Relaxed structures: Pm-3m TiIr3(100) on P63mc GaN(11-20)

2 cells of TiIr3(100) on 1 of GaN(11-20), with [01-1] along [0001]; the film is strained by +1.5% and −4.6% in the plane and +1.4% along its normal. The learned potential PET-MAD placed the film on the substrate, for up to three pairs of terminations. DFT then relaxed up to 6 Å on each side of the interface, with the rest of the substrate held and the rest of the film rigid, and the same atoms of each slab alone.

The interface (24 Ga, 18 Ir, 24 N and 6 Ti atoms), relaxed in r2SCAN+rVV10:
72
Lattice="5.1828 0 0 0 5.512 0 0 0 43.2" pbc="T T F"
N 3.25 0.934 6.926
N 0.658 4.575 6.926
Ga 5.057 0.725 7.154
Ga 2.465 4.783 7.152
N 0.642 1.835 8.513
Ga 2.592 1.857 8.474
N 3.233 3.675 8.512
Ga 5.181 3.653 8.474
N 3.223 0.927 10.102
Ga 5.177 0.911 10.13
N 0.632 4.583 10.102
Ga 2.586 4.6 10.13
N 0.639 1.837 11.697
Ga 2.591 1.837 11.697
Ga 0 3.675 11.697
N 3.23 3.675 11.697
Ga 0 0.919 13.288
N 3.23 0.919 13.288
N 0.639 4.593 13.288
Ga 2.591 4.593 13.288
N 0.639 1.837 14.879
Ga 2.591 1.837 14.879
Ga 0 3.675 14.879
N 3.23 3.675 14.879
Ga 0 0.919 16.47
N 3.23 0.919 16.47
N 0.639 4.593 16.47
Ga 2.591 4.593 16.47
N 0.639 1.837 18.061
Ga 2.591 1.837 18.061
Ga 0 3.675 18.061
N 3.23 3.675 18.061
N 3.231 0.919 19.648
Ga 5.181 0.916 19.645
N 0.639 4.594 19.648
Ga 2.59 4.597 19.645
N 0.641 1.836 21.229
Ga 2.589 1.847 21.232
N 3.233 3.678 21.229
Ga 5.181 3.667 21.232
Ga 0.004 0.91 22.814
N 3.245 0.915 22.805
N 0.653 4.599 22.805
Ga 2.595 4.604 22.814
N 0.656 1.832 24.36
Ga 2.672 1.77 24.433
Ga 0.081 3.745 24.433
N 3.248 3.683 24.36
Ti 0.532 1.543 26.256
Ti 3.123 3.974 26.256
Ir 3.151 1.217 26.767
Ir 0.56 4.301 26.767
Ir 1.861 2.758 28.554
Ir 4.452 2.76 28.554
Ir 1.865 0.006 28.695
Ir 4.457 0.001 28.695
Ti 0.571 1.404 30.546
Ti 3.163 4.115 30.546
Ir 3.165 1.403 30.59
Ir 0.574 4.116 30.59
Ir 1.868 0.004 32.525
Ir 4.459 0.003 32.525
Ir 1.867 2.758 32.525
Ir 4.46 2.76 32.525
Ti 0.573 1.385 34.447
Ti 3.165 4.141 34.447
Ir 3.164 1.38 34.49
Ir 0.573 4.136 34.49
Ir 4.461 0.002 36.337
Ir 1.87 2.758 36.337
Ir 4.463 2.755 36.338
Ir 1.872 5.511 36.338

The slab of P63mc GaN(11-20) alone (24 Ga and 24 N atoms), relaxed in r2SCAN+rVV10:
48
Lattice="5.1828 0 0 0 5.512 0 0 0 30.72" pbc="T T F"
N 3.25 0.934 6.612
N 0.658 4.575 6.612
Ga 5.057 0.725 6.84
Ga 2.465 4.783 6.838
N 0.642 1.835 8.199
Ga 2.592 1.857 8.161
N 3.233 3.675 8.199
Ga 5.181 3.653 8.16
N 3.223 0.927 9.788
Ga 5.177 0.911 9.816
N 0.632 4.583 9.788
Ga 2.586 4.6 9.816
N 0.639 1.837 11.383
Ga 2.591 1.837 11.383
Ga 0 3.675 11.383
N 3.23 3.675 11.383
Ga 0 0.919 12.974
N 3.23 0.919 12.974
N 0.639 4.593 12.974
Ga 2.591 4.593 12.974
N 0.639 1.837 14.565
Ga 2.591 1.837 14.565
Ga 0 3.675 14.565
N 3.23 3.675 14.565
Ga 0 0.919 16.157
N 3.23 0.919 16.157
N 0.639 4.593 16.157
Ga 2.591 4.593 16.157
N 0.639 1.837 17.748
Ga 2.591 1.837 17.748
Ga 0 3.675 17.748
N 3.23 3.675 17.748
Ga 0.002 0.919 19.339
N 3.232 0.917 19.333
N 0.641 4.596 19.333
Ga 2.593 4.593 19.339
N 0.637 1.83 20.926
Ga 2.59 1.844 20.907
N 3.228 3.684 20.926
Ga 5.181 3.669 20.907
N 3.239 0.916 22.52
N 0.648 4.597 22.52
Ga 0.004 0.903 22.56
Ga 2.595 4.61 22.56
Ga 2.47 2.021 23.89
Ga 5.062 3.492 23.89
N 0.661 1.827 24.103
N 3.253 3.686 24.103

The strained slab of Pm-3m TiIr3(100) alone (18 Ir and 6 Ti atoms), relaxed in r2SCAN+rVV10:
24
Lattice="5.1828 0 0 0 5.512 0 0 0 23.04" pbc="T T F"
Ir 3.164 1.385 6.698
Ir 0.572 4.141 6.698
Ti 0.572 1.388 6.796
Ti 3.163 4.144 6.796
Ir 1.867 0.008 8.627
Ir 4.459 0.009 8.626
Ir 1.867 2.765 8.626
Ir 4.459 2.764 8.627
Ti 0.572 1.388 10.596
Ir 3.163 1.386 10.58
Ir 0.572 4.142 10.58
Ti 3.163 4.144 10.596
Ir 1.867 0.009 12.528
Ir 4.458 0.008 12.528
Ir 1.866 2.764 12.528
Ir 4.458 2.765 12.528
Ti 0.572 1.39 14.45
Ir 3.163 1.385 14.493
Ir 0.572 4.141 14.493
Ti 3.164 4.146 14.45
Ir 1.871 0.005 16.341
Ir 4.46 0.008 16.34
Ir 1.869 2.764 16.34
Ir 4.462 2.761 16.341

The interface (24 Ga, 18 Ir, 24 N and 6 Ti atoms), relaxed in r2SCAN+rVV10:
72
Lattice="5.1828 0 0 0 5.512 0 0 0 43.2" pbc="T T F"
N 3.25 0.934 6.965
N 0.658 4.575 6.966
Ga 5.057 0.725 7.193
Ga 2.465 4.783 7.191
Ga 2.592 1.857 8.514
Ga 5.181 3.653 8.513
N 0.642 1.835 8.552
N 3.233 3.675 8.552
N 3.223 0.927 10.142
N 0.632 4.583 10.141
Ga 5.177 0.911 10.169
Ga 2.586 4.6 10.169
N 0.639 1.837 11.736
Ga 2.591 1.837 11.736
Ga 0 3.675 11.736
N 3.23 3.675 11.736
Ga 0 0.919 13.327
N 3.23 0.919 13.327
N 0.639 4.593 13.327
Ga 2.591 4.593 13.327
N 0.639 1.837 14.918
Ga 2.591 1.837 14.918
Ga 0 3.675 14.918
N 3.23 3.675 14.918
Ga 0 0.919 16.51
N 3.23 0.919 16.51
N 0.639 4.593 16.51
Ga 2.591 4.593 16.51
N 0.639 1.837 18.101
Ga 2.591 1.837 18.101
Ga 0 3.675 18.101
N 3.23 3.675 18.101
Ga 0 0.917 19.691
N 3.232 0.919 19.684
N 0.64 4.594 19.684
Ga 2.591 4.597 19.69
N 0.64 1.834 21.281
Ga 2.588 1.849 21.265
N 3.23 3.681 21.28
Ga 5.178 3.665 21.262
N 3.246 0.919 22.836
N 0.653 4.596 22.835
Ga 5.181 0.896 22.875
Ga 2.59 4.62 22.876
N 0.678 1.829 24.407
Ga 2.604 1.862 24.389
Ga 0.005 3.653 24.375
N 3.261 3.68 24.402
Ir 0.705 1.353 26.475
Ir 3.324 4.064 26.492
Ir 3.331 1.278 26.664
Ir 0.767 4.108 26.665
Ir 2.055 2.687 28.459
Ti 4.643 2.721 28.457
Ir 4.661 5.442 28.474
Ti 2.066 5.482 28.519
Ir 0.761 1.327 30.444
Ir 3.351 1.321 30.436
Ir 0.761 4.076 30.442
Ir 3.352 4.072 30.441
Ti 4.647 2.703 32.34
Ti 2.056 5.459 32.34
Ir 2.056 2.7 32.402
Ir 4.647 5.456 32.402
Ir 0.764 1.321 34.342
Ir 3.354 1.321 34.342
Ir 0.763 4.077 34.342
Ir 3.355 4.077 34.342
Ti 4.65 2.703 36.164
Ti 2.058 5.459 36.164
Ir 2.061 2.698 36.271
Ir 4.652 5.454 36.271

The strained slab of Pm-3m TiIr3(100) alone (18 Ir and 6 Ti atoms), relaxed in r2SCAN+rVV10:
24
Lattice="5.1828 0 0 0 5.512 0 0 0 23.04" pbc="T T F"
Ir 0.683 1.36 6.686
Ir 3.275 1.36 6.686
Ir 0.683 4.116 6.686
Ir 3.275 4.116 6.686
Ti 4.571 2.739 8.53
Ti 1.979 5.494 8.53
Ir 1.979 2.738 8.561
Ir 4.57 5.494 8.561
Ir 0.683 1.36 10.507
Ir 3.275 1.36 10.507
Ir 0.683 4.116 10.507
Ir 3.275 4.116 10.507
Ti 4.57 2.74 12.41
Ti 1.978 5.497 12.41
Ir 1.979 2.737 12.472
Ir 4.57 5.493 12.472
Ir 0.686 1.359 14.412
Ir 3.277 1.358 14.411
Ir 0.685 4.114 14.411
Ir 3.278 4.115 14.412
Ti 4.572 2.74 16.234
Ti 1.981 5.496 16.234
Ir 1.983 2.735 16.341
Ir 4.574 5.491 16.341
